Relaxed structures: Pm-3m SrTiO3(110) on P63/mmc AgCoO2(10-10)

3 cells of SrTiO3(110) on 2 of AgCoO2(10-10), with [1-10] along [1-210]; the film is strained by +4.6% and +3.4% in the plane and −2.2% along its normal. The learned potential PET-MAD placed the film on the substrate, for up to three pairs of terminations. DFT then relaxed up to 6 Å on each side of the interface, with the rest of the substrate held and the rest of the film rigid, and the same atoms of each slab alone.

The interface (36 Ag, 36 Co, 135 O, 21 Sr and 21 Ti atoms), relaxed in r2SCAN+rVV10:
249
Lattice="5.7059 0 0 0 12.2422 0 0 0 56" pbc="T T F"
Ag 1.428 3.066 7.505
Ag 4.281 3.066 7.505
O 1.424 0.986 7.589
O 4.277 0.986 7.589
O 1.43 5.143 7.59
O 4.283 5.143 7.59
Co 2.851 0.126 8.382
Co 5.704 0.126 8.382
Co 0.004 6.002 8.382
Co 2.857 6.002 8.382
O 1.431 7.076 9.13
O 4.284 7.076 9.13
Ag 1.428 9.185 9.095
Ag 4.281 9.185 9.095
O 1.425 11.293 9.128
O 4.277 11.293 9.128
O 2.852 0.925 10.034
O 5.705 0.925 10.034
Ag 0.001 3.063 9.971
Ag 2.854 3.063 9.971
O 0.003 5.202 10.03
O 2.856 5.202 10.03
Co 1.428 6.153 10.821
Co 4.281 6.153 10.821
Co 1.425 12.213 10.821
Co 4.278 12.213 10.821
O 0.003 7.086 11.642
O 2.856 7.086 11.642
Ag 0.002 9.183 11.605
Ag 2.854 9.183 11.605
O 0.001 11.277 11.641
O 2.853 11.277 11.641
Ag 1.427 3.061 12.443
Ag 4.28 3.061 12.443
O 1.427 0.945 12.454
O 4.28 0.945 12.454
O 1.428 5.177 12.453
O 4.281 5.177 12.453
Co 0 0 13.279
Co 2.853 0 13.279
Co 0 6.121 13.279
Co 2.853 6.121 13.279
O 1.427 7.08 14.103
O 4.279 7.08 14.103
Ag 1.427 9.182 14.103
Ag 4.279 9.182 14.103
O 1.427 11.283 14.103
O 4.279 11.283 14.103
O 0 0.959 14.927
O 2.853 0.959 14.927
Ag 0 3.061 14.927
Ag 2.853 3.061 14.927
O 0 5.162 14.927
O 2.853 5.162 14.927
Co 1.427 0 15.75
Co 4.279 0 15.75
Co 1.427 6.121 15.75
Co 4.279 6.121 15.75
O 0 7.08 16.574
O 2.853 7.08 16.574
Ag 0 9.182 16.574
Ag 2.853 9.182 16.574
O 0 11.283 16.574
O 2.853 11.283 16.574
O 1.427 0.959 17.397
O 4.279 0.959 17.397
Ag 1.427 3.061 17.397
Ag 4.279 3.061 17.397
O 1.427 5.162 17.397
O 4.279 5.162 17.397
Co 0 0 18.221
Co 2.853 0 18.221
Co 0 6.121 18.221
Co 2.853 6.121 18.221
O 1.427 7.08 19.044
O 4.279 7.08 19.044
Ag 1.427 9.182 19.044
Ag 4.279 9.182 19.044
O 1.427 11.283 19.044
O 4.279 11.283 19.044
O 0 0.959 19.868
O 2.853 0.959 19.868
Ag 0 3.061 19.868
Ag 2.853 3.061 19.868
O 0 5.162 19.868
O 2.853 5.162 19.868
Co 1.427 0 20.691
Co 4.279 0 20.691
Co 1.427 6.121 20.691
Co 4.279 6.121 20.691
O 0 7.08 21.515
O 2.853 7.08 21.515
Ag 0 9.182 21.515
Ag 2.853 9.182 21.515
O 0 11.283 21.515
O 2.853 11.283 21.515
O 1.427 0.959 22.339
O 4.279 0.959 22.339
Ag 1.427 3.061 22.339
Ag 4.279 3.061 22.339
O 1.427 5.162 22.339
O 4.279 5.162 22.339
Co 0 0 23.162
Co 2.853 0 23.162
Co 0 6.121 23.162
Co 2.853 6.121 23.162
O 1.429 7.068 23.989
O 4.277 7.069 23.991
Ag 1.433 9.182 23.952
Ag 4.282 9.182 23.962
O 1.43 11.295 23.988
O 4.278 11.296 23.991
O 0.005 0.976 24.789
O 2.857 0.973 24.795
Ag 0.005 3.063 24.828
Ag 2.851 3.063 24.835
O 5.705 5.149 24.794
O 2.852 5.153 24.8
Co 1.441 0.037 25.624
Co 4.275 0.039 25.627
Co 1.434 6.089 25.63
Co 4.269 6.089 25.632
O 5.704 7.029 26.392
Ag 0.032 9.184 26.357
Ag 2.852 9.185 26.375
O 0.004 11.34 26.383
O 2.849 7.033 26.472
O 2.86 11.338 26.467
O 1.451 0.989 27.292
O 4.282 0.997 27.298
Ag 4.285 3.066 27.341
O 1.439 5.141 27.304
O 4.269 5.136 27.305
Ag 1.432 3.065 27.382
Co 0.012 6.185 28.005
Co 0.029 12.186 27.993
Co 2.859 0.013 28.151
Co 2.849 6.118 28.164
Ag 4.354 9.194 28.648
O 1.353 7.073 28.826
O 4.345 7.097 28.807
Ag 1.416 9.174 28.776
O 1.371 11.28 28.793
O 4.359 11.287 28.797
O 2.847 1.015 29.88
O 2.849 5.131 29.892
O 3.115 9.254 30.541
Sr 4.348 3.199 31.181
Sr 4.417 7.243 31.237
Sr 4.391 11.345 31.216
Ti 1.754 1.182 31.306
O 1.48 3.024 31.304
Ti 1.764 5.331 31.334
O 1.645 7.14 31.619
Ti 1.739 9.421 31.615
O 1.552 11.274 31.622
O 5.621 1.093 32.304
O 5.645 5.114 32.273
O 5.526 9.216 32.361
O 2.961 1.175 32.691
O 2.975 5.014 32.675
O 2.781 9.302 33.092
Ti 4.62 1.235 33.901
Ti 4.616 5.268 33.906
O 4.518 7.102 33.95
O 4.585 3.084 33.962
Sr 1.749 3.176 33.988
Ti 4.585 9.413 33.977
O 4.547 11.266 33.999
Sr 1.796 7.215 34.098
Sr 1.788 11.437 34.089
O 0.352 1.107 35.199
O 0.355 5.162 35.188
O 0.405 9.249 35.199
O 3.169 1.1 35.333
O 3.168 5.146 35.328
O 3.299 9.219 35.496
Ti 1.755 1.106 36.66
O 1.755 3.146 36.66
Sr 4.608 3.146 36.66
Ti 1.755 5.187 36.66
O 1.755 7.227 36.66
Sr 4.608 7.227 36.66
Ti 1.755 9.268 36.66
O 1.755 11.308 36.66
Sr 4.608 11.308 36.66
O 0.329 1.106 38.009
O 3.182 1.106 38.009
O 0.329 5.187 38.009
O 3.182 5.187 38.009
O 0.329 9.268 38.009
O 3.182 9.268 38.009
Ti 4.608 1.106 39.359
Sr 1.755 3.146 39.359
O 4.608 3.146 39.359
Ti 4.608 5.187 39.359
Sr 1.755 7.227 39.359
O 4.608 7.227 39.359
Ti 4.608 9.268 39.359
Sr 1.755 11.308 39.359
O 4.608 11.308 39.359
O 0.329 1.106 40.708
O 3.182 1.106 40.708
O 0.329 5.187 40.708
O 3.182 5.187 40.708
O 0.329 9.268 40.708
O 3.182 9.268 40.708
Ti 1.755 1.106 42.058
O 1.755 3.146 42.058
Sr 4.608 3.146 42.058
Ti 1.755 5.187 42.058
O 1.755 7.227 42.058
Sr 4.608 7.227 42.058
Ti 1.755 9.268 42.058
O 1.755 11.308 42.058
Sr 4.608 11.308 42.058
O 0.329 1.106 43.407
O 3.182 1.106 43.407
O 0.329 5.187 43.407
O 3.182 5.187 43.407
O 0.329 9.268 43.407
O 3.182 9.268 43.407
Sr 1.808 3.117 44.719
Sr 1.808 7.198 44.719
Sr 1.808 11.278 44.719
Ti 4.666 0.985 44.768
O 4.59 3.193 44.755
Ti 4.666 5.066 44.768
O 4.59 7.274 44.755
Ti 4.666 9.147 44.768
O 4.59 11.355 44.755
O 2.946 1.108 45.91
O 2.946 5.189 45.91
O 2.946 9.27 45.91
O 0.011 1.103 46.304
O 0.011 5.184 46.304
O 0.011 9.265 46.304
Ti 2 1.121 47.432
Ti 2 5.202 47.432
Ti 2 9.283 47.432
O 1.603 3.124 47.456
Sr 4.631 3.126 47.454
O 1.603 7.205 47.456
Sr 4.631 7.207 47.454
O 1.603 11.285 47.456
Sr 4.631 11.287 47.454
O 3.37 1.092 48.494
O 3.37 5.173 48.494
O 3.37 9.253 48.494

The strained slab of Pm-3m SrTiO3(110) alone (63 O, 21 Sr and 21 Ti atoms), relaxed in r2SCAN+rVV10:
105
Lattice="5.7059 0 0 0 12.2422 0 0 0 32" pbc="T T F"
O 3.271 1.108 6.885
O 3.271 5.189 6.884
O 3.27 9.27 6.884
Sr 4.538 3.172 7.876
Sr 4.538 7.253 7.876
Sr 4.538 11.334 7.877
Ti 1.919 1.176 7.975
O 1.566 3.108 7.965
Ti 1.919 5.256 7.975
O 1.566 7.189 7.965
Ti 1.919 9.337 7.976
O 1.566 11.27 7.965
O 5.645 1.086 8.99
O 5.645 5.167 8.99
O 5.645 9.247 8.99
O 2.889 1.111 9.493
O 2.889 5.191 9.493
O 2.889 9.273 9.493
Ti 4.645 1.224 10.566
O 4.561 3.091 10.582
Ti 4.645 5.305 10.566
O 4.56 7.172 10.582
Ti 4.645 9.385 10.566
O 4.561 11.253 10.582
Sr 1.78 3.185 10.651
Sr 1.782 7.266 10.651
Sr 1.781 11.347 10.651
O 0.382 1.101 11.834
O 0.382 5.182 11.834
O 0.382 9.262 11.834
O 3.225 1.086 12.024
O 3.225 5.167 12.024
O 3.225 9.247 12.024
Ti 1.777 1.112 13.287
O 1.777 3.152 13.287
Sr 4.63 3.152 13.287
Ti 1.777 5.192 13.287
O 1.777 7.233 13.287
Sr 4.63 7.233 13.287
Ti 1.777 9.273 13.287
O 1.777 11.313 13.287
Sr 4.63 11.313 13.287
O 0.35 1.112 14.636
O 3.203 1.112 14.636
O 0.35 5.192 14.636
O 3.203 5.192 14.636
O 0.35 9.273 14.636
O 3.203 9.273 14.636
Ti 4.63 1.112 15.986
Sr 1.777 3.152 15.986
O 4.63 3.152 15.986
Ti 4.63 5.192 15.986
Sr 1.777 7.233 15.986
O 4.63 7.233 15.986
Ti 4.63 9.273 15.986
Sr 1.777 11.313 15.986
O 4.63 11.313 15.986
O 0.35 1.112 17.335
O 3.203 1.112 17.335
O 0.35 5.192 17.335
O 3.203 5.192 17.335
O 0.35 9.273 17.335
O 3.203 9.273 17.335
Ti 1.777 1.112 18.685
O 1.777 3.152 18.685
Sr 4.63 3.152 18.685
Ti 1.777 5.192 18.685
O 1.777 7.233 18.685
Sr 4.63 7.233 18.685
Ti 1.777 9.273 18.685
O 1.777 11.313 18.685
Sr 4.63 11.313 18.685
O 0.35 1.112 20.035
O 3.203 1.112 20.035
O 0.35 5.192 20.035
O 3.203 5.192 20.035
O 0.35 9.273 20.035
O 3.203 9.273 20.035
Sr 1.829 3.123 21.346
Sr 1.829 7.203 21.346
Sr 1.829 11.284 21.346
Ti 4.687 0.991 21.395
O 4.611 3.199 21.382
Ti 4.687 5.072 21.395
O 4.611 7.28 21.382
Ti 4.687 9.152 21.395
O 4.611 11.36 21.382
O 2.968 1.114 22.538
O 2.968 5.194 22.538
O 2.968 9.275 22.538
O 0.032 1.109 22.931
O 0.032 5.19 22.931
O 0.032 9.27 22.931
Ti 2.022 1.127 24.059
O 1.624 3.129 24.083
Sr 4.652 3.132 24.081
Ti 2.022 5.208 24.059
O 1.624 7.21 24.083
Sr 4.652 7.212 24.081
Ti 2.022 9.288 24.059
O 1.624 11.291 24.083
Sr 4.652 11.293 24.081
O 3.392 1.097 25.121
O 3.392 5.178 25.121
O 3.392 9.259 25.121
